Relaxed crystal structures

Nb2MnB2 (P4/mbm), relaxed in r2SCAN:
{"group": "P4/mbm", "cell": {"a": 5.922, "c": 3.285}, "sites": [["Nb", "4g", 0.1801, 0.6801, 0], ["Mn", "2b", 0, 0, 0.5], ["B", "4h", 0.391, 0.891, 0.5]]}

Hf2MnB2 (P4/mbm), relaxed in r2SCAN:
{"group": "P4/mbm", "cell": {"a": 6.071, "c": 3.335}, "sites": [["Hf", "4g", 0.1851, 0.6851, 0], ["Mn", "2b", 0, 0, 0.5], ["B", "4h", 0.3948, 0.8948, 0.5]]}
